Relaxed structures: CrCoPt6

Biaxial strain was applied to CrCoPt6 in the (001) plane. Positive strain is tensile. The atoms and the rest of the lattice relaxed, so that the only stress is the imposed one.

CrCoPt6 (P4mm), -2% biaxial strain in the (001) plane, spin-polarized, relaxed in r2SCAN:
{"group": "P4mm", "cell": {"a": 3.808, "c": 7.939}, "sites": [["Co", "1a", 0, 0, 0.5017], ["Cr", "1a", 0, 0, 0.9991], ["Pt", "1b", 0.5, 0.5, 0.5001], ["Pt", "1b", 0.5, 0.5, 0.9993], ["Pt", "2c", 0, 0.5, 0.252], ["Pt", "2c", 0, 0.5, 0.7479]]}

CrCoPt6 (P4mm), -2% biaxial strain in the (001) plane, spin-polarized, relaxed in PBEsol:
{"group": "P4mm", "cell": {"a": 3.772, "c": 7.849}, "sites": [["Co", "1a", 0, 0, 0.5035], ["Cr", "1a", 0, 0, 0.9965], ["Pt", "1b", 0.5, 0.5, 0.4999], ["Pt", "1b", 0.5, 0.5, 0], ["Pt", "2c", 0, 0.5, 0.2509], ["Pt", "2c", 0, 0.5, 0.7492]]}

CrCoPt6 (P4mm), -1% biaxial strain in the (001) plane, spin-polarized, relaxed in r2SCAN:
{"group": "P4mm", "cell": {"a": 3.847, "c": 7.853}, "sites": [["Co", "1a", 0, 0, 0.5016], ["Cr", "1a", 0, 0, 0.9992], ["Pt", "1b", 0.5, 0.5, 0.5001], ["Pt", "1b", 0.5, 0.5, 0.9993], ["Pt", "2c", 0, 0.5, 0.252], ["Pt", "2c", 0, 0.5, 0.7479]]}

CrCoPt6 (P4mm), -1% biaxial strain in the (001) plane, spin-polarized, relaxed in PBEsol:
{"group": "P4mm", "cell": {"a": 3.811, "c": 7.766}, "sites": [["Co", "1a", 0, 0, 0.5034], ["Cr", "1a", 0, 0, 0.9968], ["Pt", "1b", 0.5, 0.5, 0.5], ["Pt", "1b", 0.5, 0.5, 0.9998], ["Pt", "2c", 0, 0.5, 0.2509], ["Pt", "2c", 0, 0.5, 0.7491]]}

CrCoPt6 (P4mm), +1% biaxial strain in the (001) plane, spin-polarized, relaxed in r2SCAN:
{"group": "P4mm", "cell": {"a": 3.925, "c": 7.684}, "sites": [["Co", "1a", 0, 0, 0.5015], ["Cr", "1a", 0, 0, 0.9993], ["Pt", "1b", 0.5, 0.5, 0.5002], ["Pt", "1b", 0.5, 0.5, 0.9993], ["Pt", "2c", 0, 0.5, 0.252], ["Pt", "2c", 0, 0.5, 0.7479]]}

CrCoPt6 (P4mm), +1% biaxial strain in the (001) plane, spin-polarized, relaxed in PBEsol:
{"group": "P4mm", "cell": {"a": 3.888, "c": 7.598}, "sites": [["Co", "1a", 0, 0, 0.5032], ["Cr", "1a", 0, 0, 0.9972], ["Pt", "1b", 0.5, 0.5, 0.5002], ["Pt", "1b", 0.5, 0.5, 0.9994], ["Pt", "2c", 0, 0.5, 0.2511], ["Pt", "2c", 0, 0.5, 0.7488]]}

CrCoPt6 (P4mm), +2% biaxial strain in the (001) plane, spin-polarized, relaxed in r2SCAN (doubtful):
{"group": "P4mm", "cell": {"a": 3.964, "c": 7.595}, "sites": [["Co", "1a", 0, 0, 0.5015], ["Cr", "1a", 0, 0, 0.9992], ["Pt", "1b", 0.5, 0.5, 0.5002], ["Pt", "1b", 0.5, 0.5, 0.9992], ["Pt", "2c", 0, 0.5, 0.2521], ["Pt", "2c", 0, 0.5, 0.7478]]}

CrCoPt6 (P4mm), +2% biaxial strain in the (001) plane, spin-polarized, relaxed in PBEsol:
{"group": "P4mm", "cell": {"a": 3.926, "c": 7.513}, "sites": [["Co", "1a", 0, 0, 0.5031], ["Cr", "1a", 0, 0, 0.9974], ["Pt", "1b", 0.5, 0.5, 0.5003], ["Pt", "1b", 0.5, 0.5, 0.9993], ["Pt", "2c", 0, 0.5, 0.2512], ["Pt", "2c", 0, 0.5, 0.7487]]}

CrCoPt6 (P4mm), +2% biaxial strain in the (001) plane, other dimensions held, spin-polarized, relaxed in r2SCAN:
{"group": "P4mm", "cell": {"a": 3.964, "c": 7.769}, "sites": [["Co", "1a", 0, 0, 0.5015], ["Cr", "1a", 0, 0, 0.9993], ["Pt", "1b", 0.5, 0.5, 0.5002], ["Pt", "1b", 0.5, 0.5, 0.9992], ["Pt", "2c", 0, 0.5, 0.2523], ["Pt", "2c", 0, 0.5, 0.7476]]}

CrCoPt6 (P4mm), +2% biaxial strain in the (001) plane, other dimensions held, spin-polarized, relaxed in PBEsol:
{"group": "P4mm", "cell": {"a": 3.926, "c": 7.682}, "sites": [["Co", "1a", 0, 0, 0.5035], ["Cr", "1a", 0, 0, 0.997], ["Pt", "1b", 0.5, 0.5, 0.5003], ["Pt", "1b", 0.5, 0.5, 0.9994], ["Pt", "2c", 0, 0.5, 0.2514], ["Pt", "2c", 0, 0.5, 0.7486]]}
